Relaxed surfaces of Be3Ti4Co (R-3m)

Miller indices refer to the conventional cell with roughly a = 4.1 Å, c = 20.3 Å. A slab's termination, or an adsorbate's site, needn't be the most stable one. Unless it was free, the lattice is the bulk crystal's, which may come from another functional.

A (0001) slab (12 Be, 4 Co and 16 Ti atoms), relaxed in r2SCAN with the first 12 atoms held:
32
Lattice="4.1859 0 0 0 7.2043 0 0 0 27.5943" pbc="T T F"
Be 0 2.418 11.658
Be 2.093 6.021 11.658
Ti 0 0.016 12.472
Ti 2.093 3.618 12.472
Be 2.093 1.219 13.416
Be 0 4.822 13.416
Ti 0 2.418 14.178
Ti 2.093 6.02 14.178
Co 0 0.025 15.072
Co 2.093 3.628 15.072
Ti 2.093 1.235 15.966
Ti 0 4.837 15.966
Ti 0 0.07 7.452
Ti 2.093 3.672 7.452
Co 2.093 1.208 8.432
Co 0 4.81 8.432
Ti 0 2.426 9.068
Ti 2.093 6.028 9.068
Be 0 0.021 9.901
Be 2.093 3.623 9.901
Ti 2.093 1.221 10.867
Ti 0 4.823 10.867
Be 0 2.433 16.633
Be 2.093 6.035 16.633
Ti 0 0.039 17.59
Ti 2.093 3.641 17.59
Be 2.093 1.248 18.726
Be 0 4.85 18.726
Ti 0 2.44 19.112
Ti 2.093 6.042 19.112
Be 0 0.018 19.866
Be 2.093 3.62 19.866

A (01-12) slab (18 Be, 6 Co and 24 Ti atoms), relaxed in r2SCAN:
48
Lattice="7.239 0 0 -0.0321 8.332 0 0 0 24.9735" pbc="T T F"
Be 4.755 0.03 7.692
Be 4.739 4.196 7.692
Ti 3.322 2.118 8.212
Ti 3.306 6.284 8.212
Ti 0.151 0.055 8.282
Ti 0.135 4.221 8.282
Be 5.803 2.131 8.655
Be 5.787 6.297 8.655
Co 2.484 0.012 9.258
Co 2.468 4.178 9.258
Ti 1.029 2.13 9.875
Ti 1.013 6.296 9.875
Ti 4.974 0.035 9.95
Ti 4.958 4.201 9.95
Be 3.503 2.122 10.676
Be 3.487 6.288 10.676
Be 0.116 0.032 10.857
Be 0.1 4.198 10.857
Ti 5.966 2.114 11.611
Ti 5.949 6.28 11.611
Ti 2.495 0.039 11.676
Ti 2.479 4.205 11.676
Be 4.835 0.031 12.487
Co 1.207 2.114 12.487
Be 4.819 4.197 12.487
Co 1.191 6.28 12.487
Ti 7.174 0.022 13.297
Ti 7.158 4.189 13.297
Ti 3.688 2.113 13.363
Ti 3.672 6.279 13.363
Be 2.314 0.029 14.117
Be 2.298 4.195 14.117
Be 6.15 2.105 14.297
Be 6.134 6.271 14.297
Ti 4.696 0.026 15.023
Ti 4.679 4.192 15.023
Ti 1.385 2.097 15.098
Ti 1.369 6.263 15.098
Co 7.185 0.049 15.716
Co 7.169 4.215 15.716
Be 3.85 2.096 16.318
Be 3.834 6.262 16.318
Ti 2.279 0.006 16.692
Ti 2.263 4.172 16.692
Ti 6.331 2.109 16.761
Ti 6.315 6.275 16.761
Be 4.914 0.031 17.282
Be 4.898 4.197 17.282

A (01-18) slab (30 Be, 10 Co and 40 Ti atoms), relaxed in r2SCAN:
80
Lattice="8.3321 0 0 -4.0984 11.8156 0 0 0 23.1488" pbc="T T F"
Ti 2.09 1.404 7.287
Ti 6.256 1.404 7.287
Ti 2.114 4.437 7.369
Ti 6.281 4.437 7.369
Ti -2.028 7.402 7.439
Ti 2.138 7.402 7.439
Ti -2.014 10.42 7.353
Ti 2.152 10.42 7.353
Be 0.017 2.877 7.548
Be 4.183 2.877 7.548
Be 0.044 5.94 7.464
Be 4.21 5.94 7.464
Be 0.066 8.928 7.515
Be 4.232 8.928 7.515
Co 0.067 11.812 7.691
Co 4.233 11.812 7.691
Be 2.079 0.039 9.387
Be 6.245 0.039 9.387
Co 2.074 2.859 9.438
Co 6.24 2.859 9.438
Be -2.034 8.913 9.42
Be 2.133 8.913 9.42
Ti -0.002 1.434 9.538
Ti 4.164 1.434 9.538
Ti 0.011 4.444 9.46
Ti 4.177 4.444 9.46
Be 2.102 5.874 9.526
Be 6.268 5.874 9.526
Ti 0.041 7.4 9.475
Ti 4.207 7.4 9.475
Ti 0.061 10.336 9.536
Ti 4.227 10.336 9.536
Be 0.027 2.966 11.525
Be 4.193 2.966 11.525
Ti -2.022 7.429 11.538
Ti 2.144 7.429 11.538
Ti -2.007 10.375 11.54
Ti 2.159 10.375 11.54
Be 0.012 0 11.574
Be 4.178 0 11.574
Ti 2.098 1.44 11.609
Ti 6.264 1.44 11.609
Ti 2.113 4.385 11.611
Ti 6.279 4.385 11.611
Co 0.046 5.907 11.574
Co 4.212 5.907 11.574
Be 0.065 8.848 11.624
Be 4.231 8.848 11.624
Ti 0.03 1.479 13.612
Ti 4.196 1.479 13.612
Be -2.011 5.941 13.622
Be 2.155 5.941 13.622
Ti 0.093 10.38 13.611
Ti 4.259 10.38 13.611
Be 2.125 2.902 13.729
Be 6.291 2.902 13.729
Ti 0.051 4.415 13.674
Ti 4.217 4.415 13.674
Ti 0.08 7.371 13.689
Ti 4.246 7.371 13.689
Co -1.983 8.955 13.711
Co 2.183 8.955 13.711
Be -1.988 11.776 13.762
Be 2.178 11.776 13.762
Co 0.024 0.003 15.457
Co 4.191 0.003 15.457
Be 0.025 2.887 15.634
Be 4.191 2.887 15.634
Be 0.075 8.938 15.601
Be 4.241 8.938 15.601
Ti 2.119 4.413 15.71
Ti 6.285 4.413 15.71
Be 0.047 5.875 15.685
Be 4.213 5.875 15.685
Ti 2.106 1.395 15.795
Ti 6.272 1.395 15.795
Ti -2.023 7.378 15.78
Ti 2.143 7.378 15.78
Ti -1.999 10.41 15.862
Ti 2.167 10.41 15.862

A (11-20) slab (30 Be, 10 Co and 40 Ti atoms), relaxed in r2SCAN:
80
Lattice="7.2043 0 0 -2.3676 13.6559 0 0 0 23.0718" pbc="T T F"
Ti 4.848 0.906 7.293
Ti -0.047 2.549 7.305
Ti 2.466 4.279 7.305
Ti 4.775 5.922 7.293
Ti 0.062 7.734 7.293
Ti 2.371 9.377 7.305
Ti 4.884 11.107 7.305
Ti -0.011 12.75 7.293
Be 0 0 7.387
Be 2.418 6.828 7.387
Be 2.408 1.667 7.488
Be 0.01 5.161 7.488
Be 4.826 8.495 7.488
Be 2.429 11.989 7.488
Co 4.811 3.414 7.648
Co 0.025 10.242 7.648
Be 3.602 0 9.321
Be -1.184 6.828 9.321
Be 5.994 1.779 9.409
Co 1.209 3.414 9.403
Be 3.628 5.049 9.409
Be 1.208 8.607 9.409
Co 3.628 10.242 9.403
Be -1.158 11.877 9.409
Ti 1.178 0.82 9.453
Ti 3.595 2.527 9.488
Ti 6.027 4.301 9.488
Ti 1.241 6.008 9.453
Ti 3.596 7.648 9.453
Ti -1.191 9.355 9.488
Ti 1.241 11.129 9.488
Ti 3.659 12.836 9.453
Be 0 0 11.536
Ti 4.801 0.783 11.536
Be 2.382 1.763 11.536
Ti 0.009 2.505 11.536
Co 4.811 3.414 11.536
Ti 2.41 4.323 11.536
Be 0.036 5.065 11.536
Ti 4.822 6.045 11.536
Be 2.418 6.828 11.536
Ti 0.015 7.611 11.536
Be 4.8 8.591 11.536
Ti 2.427 9.333 11.536
Co 0.025 10.242 11.536
Ti 4.828 11.151 11.536
Be 2.455 11.893 11.536
Ti 0.036 12.873 11.536
Ti 1.178 0.82 13.619
Ti 3.595 2.527 13.584
Ti 6.027 4.301 13.584
Ti 1.241 6.008 13.619
Ti 3.596 7.648 13.619
Ti -1.191 9.355 13.584
Ti 1.241 11.129 13.584
Ti 3.659 12.836 13.619
Be 5.994 1.779 13.663
Co 1.209 3.414 13.668
Be 3.628 5.049 13.663
Be 1.208 8.607 13.663
Co 3.628 10.242 13.668
Be -1.158 11.877 13.663
Be 3.602 0 13.751
Be -1.184 6.828 13.751
Co 4.811 3.414 15.423
Co 0.025 10.242 15.423
Be 2.408 1.667 15.584
Be 0.01 5.161 15.584
Be 4.826 8.495 15.584
Be 2.429 11.989 15.584
Be 0 0 15.684
Be 2.418 6.828 15.684
Ti 4.848 0.906 15.778
Ti -0.047 2.549 15.766
Ti 2.466 4.279 15.766
Ti 4.775 5.922 15.778
Ti 0.062 7.734 15.778
Ti 2.371 9.377 15.766
Ti 4.884 11.107 15.766
Ti -0.011 12.75 15.778

A (01-15) slab (24 Be, 8 Co and 32 Ti atoms), relaxed in r2SCAN:
64
Lattice="8.3718 0 0 2.0929 9.1032 0 0 0 25.5074" pbc="T T F"
Be 2.083 8.77 7.481
Ti 4.406 7.881 7.846
Ti 8.145 7.869 7.845
Be 2.096 6.451 8.043
Be 6.27 6.151 8.227
Ti 4.152 4.778 8.321
Ti 8.403 4.804 8.34
Ti 8.357 1.957 8.841
Ti 4.204 1.929 8.892
Co 2.104 3.425 8.945
Co 6.269 3.504 8.944
Be 6.311 0.646 9.435
Be 2.063 0.68 9.418
Ti 2.1 8.185 9.718
Ti 6.278 8.2 9.695
Be 4.211 6.672 9.997
Be 8.353 6.692 10.017
Ti 2.095 5.324 10.37
Ti 6.28 5.298 10.48
Be 4.175 3.785 10.613
Be 8.385 3.785 10.613
Ti 2.092 2.465 11.1
Ti 6.282 2.464 11.088
Co 4.187 1.049 11.384
Co 8.372 1.03 11.365
Ti 4.194 8.584 11.709
Ti 8.365 8.589 11.728
Be 2.095 7.23 12.123
Be 6.279 7.239 12.134
Ti 4.171 5.725 12.389
Ti 8.388 5.728 12.392
Be 2.095 4.348 12.709
Be 6.279 4.325 12.788
Ti 4.202 2.947 13.109
Ti 8.358 2.946 13.106
Be 2.095 1.434 13.362
Be 6.28 1.445 13.375
Ti 4.18 0.089 13.788
Ti 8.38 0.084 13.77
Co 4.187 7.624 14.114
Co 8.373 7.641 14.133
Ti 2.092 6.208 14.409
Ti 6.282 6.208 14.397
Be 4.199 4.887 14.885
Be 8.361 4.889 14.885
Ti 2.094 3.374 15.017
Ti 6.279 3.35 15.127
Be 4.165 2.001 15.501
Be 8.392 1.981 15.481
Ti 2.096 0.474 15.801
Ti 6.274 0.487 15.78
Be 2.064 8.025 16.061
Be 6.31 7.994 16.079
Co 2.105 5.17 16.553
Co 6.27 5.248 16.552
Ti 4.171 6.745 16.604
Ti 8.388 6.716 16.655
Ti 4.222 3.897 17.178
Ti 8.342 3.869 17.158
Be 2.105 2.523 17.271
Be 6.278 2.222 17.451
Ti 0.23 0.803 17.651
Ti 3.969 0.792 17.651
Be 8.384 9.007 18.016

A (10-14) slab (24 Be, 8 Co and 32 Ti atoms), relaxed in r2SCAN with the first 32 atoms held:
64
Lattice="8.3321 0 0 4.1542 8.3661 0 0 0 25.091" pbc="T T F"
Co 4.132 0 10.335
Co 8.298 0 10.335
Be 4.126 4.183 10.335
Be 8.292 4.183 10.335
Be 6.204 6.316 10.304
Be 10.37 6.316 10.304
Be 2.048 2.05 10.365
Be 6.214 2.05 10.365
Ti 4.126 2.126 11.791
Ti 8.293 2.126 11.791
Ti 6.204 4.216 11.79
Ti 10.37 4.216 11.79
Ti 4.112 6.241 11.833
Ti 8.278 6.241 11.833
Ti 6.189 8.331 11.832
Ti 10.355 8.331 11.832
Be 4.113 0.041 13.258
Be 8.279 0.041 13.258
Co 2.029 2.091 13.289
Co 6.195 2.091 13.289
Be 4.111 4.141 13.319
Be 8.278 4.141 13.319
Be 6.189 6.274 13.289
Be 10.355 6.274 13.289
Ti 6.19 4.217 14.745
Ti 10.356 4.217 14.745
Ti 4.101 6.307 14.744
Ti 8.267 6.307 14.744
Ti 4.098 2.056 14.786
Ti 8.264 2.056 14.786
Ti 6.175 8.332 14.787
Ti 10.341 8.332 14.787
Be 4.119 0.145 7.374
Be 8.285 0.145 7.374
Be 2.047 2.115 7.36
Be 6.213 2.115 7.36
Be 4.128 4.09 7.374
Be 8.294 4.09 7.374
Co 6.215 6.274 7.549
Co 10.381 6.274 7.549
Ti 2.042 0.028 8.778
Ti 6.208 0.028 8.778
Ti 4.129 2.13 8.802
Ti 8.295 2.13 8.802
Ti 6.208 4.176 8.817
Ti 10.374 4.176 8.817
Ti 4.122 6.264 8.81
Ti 8.288 6.264 8.81
Be 1.989 2.145 16.227
Be 6.155 2.145 16.227
Co 4.151 4.238 16.191
Co 8.317 4.238 16.191
Be 8.244 8.345 16.246
Be 12.411 8.345 16.246
Be 6.138 6.201 16.253
Be 10.304 6.201 16.253
Ti 6.135 8.35 17.612
Ti 10.301 8.35 17.612
Ti 4.059 2.072 17.684
Ti 8.226 2.072 17.684
Ti 6.206 4.187 17.715
Ti 10.372 4.187 17.715
Ti 4.004 6.284 17.703
Ti 8.17 6.284 17.703

A (10-11) slab (24 Be, 8 Co and 32 Ti atoms), relaxed in r2SCAN:
64
Lattice="7.239 0 0 -2.4205 8.0142 0 0 0 28.8969" pbc="T T F"
Be 0.185 0.084 7.597
Ti 2.344 7.062 7.844
Ti 3.421 3.37 7.983
Be 1.213 2.09 8.233
Be -0.195 7.07 8.15
Ti 5.941 1.778 8.667
Ti 4.897 5.882 8.654
Co 3.594 0.912 9.181
Ti 0.116 4.391 9.235
Co 2.603 5.227 9.331
Ti 1.066 0.339 9.782
Be 4.885 3.736 10.024
Be 3.464 7.554 9.981
Ti 2.417 2.894 10.396
Ti 1.099 6.864 10.44
Be -0.026 2.345 10.827
Be -1.205 6.032 10.849
Ti 4.867 1.445 11.309
Ti 3.653 5.493 11.421
Be 1.189 4.693 11.683
Be 2.512 0.755 11.819
Ti 7.23 0.015 12.222
Ti -1.175 4.003 12.239
Co 3.62 3.226 12.662
Co 2.329 7.313 12.699
Ti 1.155 2.496 13.105
Ti -0.107 6.555 13.095
Be 5.949 1.805 13.574
Be 4.754 5.806 13.637
Ti 3.582 1.079 14.035
Ti 2.306 5.065 14
Be 1.192 0.355 14.444
Be -0.046 4.362 14.452
Ti 4.803 3.638 14.861
Ti 3.658 7.666 14.896
Be 2.436 2.912 15.322
Be 1.211 6.925 15.259
Ti -0.009 2.222 15.791
Ti -1.168 6.177 15.802
Co 4.765 1.492 16.234
Co 3.636 5.418 16.197
Ti 2.321 0.714 16.657
Ti 1.155 4.702 16.674
Be 5.873 3.962 17.077
Be 7.196 0.024 17.213
Ti 2.312 7.239 17.475
Ti 3.518 3.272 17.588
Be -0.07 6.699 18.047
Be 1.172 2.372 18.069
Ti 5.968 1.823 18.5
Ti 4.866 5.868 18.456
Be 3.5 0.98 18.872
Be 2.5 5.178 18.915
Ti 0.079 4.378 19.115
Co 3.362 7.504 19.565
Ti 1.03 0.326 19.661
Co 4.792 3.806 19.716
Ti 2.445 2.939 20.229
Ti 1.068 6.849 20.243
Be -0.066 2.627 20.663
Be -1.08 5.663 20.745
Ti 4.964 1.347 20.913
Ti 3.621 5.668 21.052
Be 0.96 4.632 21.3

A (10-17) slab (36 Be, 12 Co and 48 Ti atoms), relaxed in r2SCAN:
96
Lattice="4.1859 0 0 0 21.6317 0 0 0 28.3441" pbc="T T F"
Be 0 21.258 7.392
Be 0 6.371 7.663
Ti 2.093 4.508 7.785
Ti 0 15.021 7.782
Be 2.093 19.807 7.911
Ti 0 2.328 8.206
Ti 2.093 13.178 8.272
Ti 2.093 0.463 8.713
Co 2.093 6.564 8.74
Co 0 17.608 8.663
Ti 0 11.194 8.752
Be 2.093 15.712 8.94
Be 0 4.865 9.134
Ti 2.093 9.177 9.117
Ti 0 20.033 9.339
Be 2.093 2.84 9.6
Be 0 13.531 9.671
Ti 0 7.308 9.895
Ti 2.093 18.033 9.873
Be 2.093 11.518 10.213
Be 0 0.747 10.255
Ti 0 16.007 10.473
Ti 2.093 5.177 10.604
Co 2.093 20.458 10.802
Co 0 9.63 10.862
Ti 0 3.19 11.007
Ti 2.093 14.027 10.992
Be 2.093 7.628 11.237
Be 0 18.428 11.296
Ti 2.093 1.223 11.588
Ti 0 12 11.599
Be 0 5.609 11.874
Be 2.093 16.424 11.854
Ti 2.093 9.94 12.181
Ti 0 20.794 12.236
Be 2.093 3.54 12.54
Be 0 14.345 12.474
Ti 0 7.944 12.783
Ti 2.093 18.775 12.77
Co 0 1.594 13.02
Co 2.093 12.4 13.018
Ti 2.093 6.018 13.319
Ti 0 16.812 13.274
Be 0 10.39 13.524
Be 2.093 21.235 13.554
Ti 0 4.021 13.84
Ti 2.093 14.826 13.818
Be 2.093 8.383 14.165
Be 0 19.199 14.165
Ti 2.093 1.94 14.512
Ti 0 12.744 14.49
Be 0 6.375 14.806
Be 2.093 17.163 14.776
Ti 2.093 10.748 15.011
Ti 0 21.585 15.056
Co 2.093 4.366 15.312
Co 0 15.172 15.31
Ti 0 8.821 15.546
Ti 2.093 19.623 15.56
Be 2.093 13.225 15.79
Be 0 2.42 15.856
Ti 2.093 6.826 16.148
Ti 0 17.603 16.094
Be 2.093 0.342 16.476
Be 0 11.157 16.456
Ti 0 4.765 16.731
Ti 2.093 15.543 16.741
Be 0 19.969 17.034
Be 2.093 9.138 17.092
Ti 2.093 2.738 17.338
Ti 0 13.575 17.323
Co 0 7.135 17.468
Co 2.093 17.939 17.529
Ti 2.093 11.589 17.726
Ti 0 0.758 17.857
Be 2.093 5.248 18.117
Be 0 16.018 18.075
Ti 0 9.458 18.435
Ti 2.093 20.365 18.457
Be 0 3.234 18.659
Be 2.093 13.926 18.73
Ti 0 18.365 18.991
Ti 2.093 7.589 19.213
Be 0 11.901 19.196
Be 2.093 1.054 19.389
Ti 0 5.572 19.577
Co 2.093 10.202 19.59
Ti 2.093 16.302 19.617
Co 0 20.789 19.667
Ti 2.093 3.588 20.057
Ti 0 14.437 20.124
Be 2.093 18.59 20.419
Ti 0 1.745 20.548
Ti 2.093 12.257 20.545
Be 0 10.394 20.667
Be 0 17.138 20.938

A (11-23) slab (36 Be, 12 Co and 48 Ti atoms), relaxed in r2SCAN:
96
Lattice="7.2043 0 0 -2.3676 14.2831 0 0 0 26.7063" pbc="T T F"
Be 6.892 0.001 7.561
Ti 1.232 6.313 7.748
Ti -0.11 13.436 7.696
Be 2.556 12.853 8.042
Ti 5.998 4.667 8.118
Be 3.491 5.43 8.095
Ti 4.872 11.791 8.058
Ti 2.329 10.188 8.481
Ti 3.561 3.021 8.627
Co 1.215 4.066 8.638
Be 6.063 2.041 8.715
Co 0.003 11.115 8.694
Be 3.858 0.557 9.038
Be 4.767 9.438 9.013
Ti 1.292 1.395 9.084
Ti 0.096 8.579 9.098
Be 2.528 7.781 9.181
Ti 4.872 6.945 9.457
Ti 3.743 14.111 9.722
Be -0.024 6.028 9.857
Be -1.166 13.103 9.902
Ti 1.272 12.54 10.093
Ti 2.372 5.412 10.221
Co 3.621 11.524 10.224
Co 4.75 4.577 10.411
Ti -0.072 3.582 10.571
Ti -1.201 10.764 10.689
Be 1.225 10.136 10.765
Be 2.367 2.989 10.878
Ti 4.752 2.01 11.025
Ti 3.524 9.106 11.095
Be -1.269 8.336 11.283
Be 0.004 1.249 11.423
Ti 2.394 0.453 11.463
Ti 1.192 7.614 11.568
Be 3.728 6.694 11.836
Be 2.407 13.884 11.946
Ti 6.057 5.953 12.099
Ti 4.833 13.088 12.133
Co 0.05 12.263 12.32
Co 1.166 4.976 12.386
Ti 2.451 11.407 12.595
Ti 3.635 4.231 12.696
Be 6.03 3.499 12.798
Be 4.785 10.617 12.893
Ti 1.201 2.592 13.13
Ti 0.05 9.724 13.079
Be 3.585 1.779 13.293
Be 2.435 9.042 13.408
Ti 5.969 1.096 13.622
Ti 4.819 8.228 13.572
Be 1.235 0.203 13.808
Be -0.01 7.321 13.904
Ti 2.385 6.589 14.005
Ti 1.201 13.696 14.107
Co 4.853 5.844 14.316
Co 3.603 12.84 14.381
Ti -0.037 4.868 14.603
Ti -1.18 12.015 14.569
Be 1.245 11.218 14.756
Be 2.292 4.127 14.865
Ti 4.828 3.207 15.133
Ti 3.626 10.367 15.239
Be -1.188 9.57 15.278
Be 0.084 2.484 15.418
Ti 2.495 1.714 15.607
Ti 1.267 8.81 15.676
Be 3.652 7.831 15.823
Be 4.795 0.684 15.937
Ti 0.017 0.056 16.012
Ti -1.113 7.238 16.13
Co 1.269 6.244 16.29
Ti 3.647 5.408 16.481
Co 0.031 13.58 16.477
Ti 2.38 12.563 16.609
Be 6.043 4.792 16.845
Be 4.817 11.999 16.799
Ti -0.092 10.993 16.979
Ti 1.148 3.876 17.245
Be 3.493 3.039 17.52
Ti 5.924 2.241 17.603
Ti 4.728 9.425 17.618
Be 1.253 1.382 17.688
Be 2.161 10.263 17.663
Be -0.043 8.779 17.986
Co 3.649 13.989 18.008
Co 4.804 6.753 18.064
Ti 2.459 7.8 18.075
Ti 3.691 0.631 18.221
Be 2.528 5.391 18.608
Ti 0.022 6.154 18.583
Ti -1.22 13.312 18.643
Be 1.096 12.249 18.659
Ti 4.786 4.507 18.954
Ti 3.762 11.667 19.006
Be -0.872 10.819 19.141

A (1 0 -1 10) slab (36 Be, 12 Co and 48 Ti atoms), relaxed in r2SCAN with the first 36 atoms held:
96
Lattice="8.3321 0 0 -0.0517 13.8699 0 0 0 25.3232" pbc="T T F"
Ti 1.996 6.942 10.846
Ti 6.162 6.942 10.846
Ti 4.044 13.833 10.913
Ti 8.21 13.833 10.913
Be 4.085 2.53 11.28
Be 8.251 2.53 11.28
Be 1.981 9.416 11.371
Be 6.147 9.416 11.371
Ti 1.97 11.983 11.737
Ti 6.136 11.983 11.737
Ti 4.07 5.004 11.804
Ti 8.236 5.004 11.804
Be 2.007 0.613 12.216
Be 6.173 0.613 12.216
Co 4.065 7.548 12.216
Co 8.231 7.548 12.216
Ti 4.059 10.093 12.628
Ti 8.225 10.093 12.628
Ti 1.993 3.114 12.695
Ti 6.159 3.114 12.695
Be 1.982 5.68 13.061
Be 6.149 5.68 13.061
Be 4.044 12.567 13.152
Be 8.21 12.567 13.152
Ti 4.085 1.264 13.519
Ti 8.251 1.264 13.519
Ti 1.967 8.155 13.586
Ti 6.134 8.155 13.586
Be 4.071 3.764 13.998
Be 8.237 3.764 13.998
Co 1.962 10.699 13.998
Co 6.128 10.699 13.998
Ti 1.956 13.243 14.41
Ti 6.122 13.243 14.41
Ti 4.056 6.264 14.477
Ti 8.222 6.264 14.477
Ti 4.071 7.474 7.552
Ti 8.237 7.474 7.552
Be 2.018 0.786 7.893
Be 6.184 0.786 7.893
Be 4.086 10.021 7.97
Be 8.252 10.021 7.97
Ti 4.047 12.738 8.201
Ti 8.213 12.738 8.201
Ti 1.931 5.732 8.281
Ti 6.097 5.732 8.281
Be 1.978 8.399 8.54
Be 6.144 8.399 8.54
Co 4.075 1.104 8.911
Co 8.241 1.104 8.911
Ti 4.087 3.656 8.927
Ti 8.253 3.656 8.927
Ti 1.998 10.83 9.04
Ti 6.164 10.83 9.04
Be 1.964 13.339 9.517
Be 6.13 13.339 9.517
Be 4.054 6.129 9.642
Be 8.22 6.129 9.642
Ti 1.994 1.946 10.018
Ti 6.16 1.946 10.018
Ti 4.068 8.759 9.973
Ti 8.234 8.759 9.973
Be 4.067 11.293 10.363
Be 8.233 11.293 10.363
Co 2.078 4.42 10.456
Co 6.244 4.42 10.456
Be 4.048 8.865 14.85
Be 8.214 8.865 14.85
Be 1.99 1.836 14.952
Be 6.156 1.836 14.952
Ti 1.973 4.366 15.278
Ti 6.139 4.366 15.278
Ti 4.042 11.381 15.383
Ti 8.208 11.381 15.383
Co 4.081 0.09 15.655
Co 8.247 0.09 15.655
Be 1.979 6.883 15.75
Be 6.145 6.883 15.75
Ti 4.068 2.467 16.239
Ti 8.234 2.467 16.239
Ti 1.966 9.351 16.336
Ti 6.132 9.351 16.336
Be 4.05 4.926 16.698
Be 8.216 4.926 16.698
Be 1.961 11.705 16.672
Be 6.127 11.705 16.672
Ti 1.987 0.535 17.063
Ti 6.153 0.535 17.063
Ti 4.067 7.54 17.06
Ti 8.234 7.54 17.06
Co 1.98 3.044 17.18
Co 6.146 3.044 17.18
Be 4.072 10.283 17.444
Be 8.238 10.283 17.444
Ti 1.953 5.63 17.814
Ti 6.119 5.63 17.814

A (02-21) slab (36 Be, 12 Co and 48 Ti atoms, net moment 4.6 μB), relaxed in r2SCAN:
96
Lattice="8.3321 0 0 -2.0472 13.7076 0 0 0 25.517" pbc="T T F"
Ti -0.057 2.636 7.552
Be 8.285 0.122 7.694
Ti 4.147 2.415 7.823
Be 4.156 5.081 8.035
Be -0.027 5.194 8.028
Ti 4.113 7.643 8.119
Ti -0.001 7.691 8.091
Ti 0.195 12.774 8.512
Ti 3.968 12.76 8.488
Be 1.841 1.515 8.615
Be 6.424 1.486 8.674
Co 0.01 10.154 8.679
Co 4.21 10.165 8.671
Ti 2.04 4.092 8.81
Ti 6.247 4.09 8.866
Be 6.244 11.693 8.945
Be 2.024 6.548 9.027
Be 6.249 6.559 8.955
Ti 6.243 9.148 9.375
Ti 2.097 9.168 9.454
Be 2.09 11.625 9.677
Ti 4.103 0.608 9.812
Ti -0.003 0.403 9.932
Co -0.008 3.126 10.088
Co 4.152 3.37 10.094
Ti -0.031 5.865 10.309
Ti 4.159 5.916 10.269
Be -0.001 8.415 10.526
Be 4.18 8.438 10.573
Ti -0.148 10.938 10.735
Ti 4.325 10.943 10.739
Be 4.138 13.419 10.91
Be 0.053 13.392 11.016
Ti 2.095 2.218 11.106
Ti 6.178 2.209 11.14
Be 2.092 4.744 11.278
Be 6.191 4.711 11.369
Ti 6.245 7.294 11.635
Ti 2.077 7.312 11.662
Co 2.108 9.97 11.891
Co 6.25 9.766 11.962
Ti 2.131 12.471 12.111
Ti 6.22 12.472 12.171
Be 4.094 1.312 12.321
Be 0.004 1.396 12.261
Ti 0.001 3.879 12.485
Ti 4.111 3.882 12.532
Be 4.167 6.38 12.743
Be -0.025 6.385 12.774
Ti 0.032 8.883 12.985
Ti 4.141 8.886 13.032
Be 0.049 11.453 13.196
Ti 6.255 0.294 13.346
Be 4.138 11.37 13.256
Ti 2.012 0.294 13.406
Co 2.035 2.796 13.626
Co 6.225 2.999 13.555
Ti 2.065 5.454 13.855
Ti 6.23 5.471 13.882
Be 6.283 8.055 14.148
Be 2.05 8.022 14.239
Ti 2.047 10.547 14.411
Ti 6.296 10.556 14.377
Be 2.042 13.081 14.501
Be 6.29 13.055 14.607
Ti -0.183 1.823 14.778
Ti 4.29 1.827 14.782
Be -0.038 4.327 14.944
Be 4.143 4.351 14.991
Ti -0.017 6.85 15.248
Ti 4.174 6.9 15.208
Co -0.01 9.396 15.423
Co 4.151 9.64 15.429
Ti 4.146 12.362 15.585
Ti 0.039 12.158 15.705
Be 2.053 1.14 15.84
Ti 2.045 3.597 16.063
Ti 6.231 3.617 16.142
Be 2.119 6.217 16.49
Be 6.23 1.072 16.572
Be 6.225 6.206 16.562
Ti 2.102 8.673 16.707
Ti 6.227 8.675 16.651
Co -0.068 2.6 16.846
Co 4.132 2.612 16.838
Be 6.051 11.279 16.843
Be 2.301 11.25 16.902
Ti 0.174 0.005 17.029
Ti 1.9 13.699 17.005
Ti 0.029 5.122 17.398
Ti 4.143 5.075 17.426
Be 4.169 7.571 17.489
Be -0.014 7.684 17.482
Ti -0.005 10.351 17.694
Be 4.189 12.643 17.823
Ti 4.199 10.129 17.965
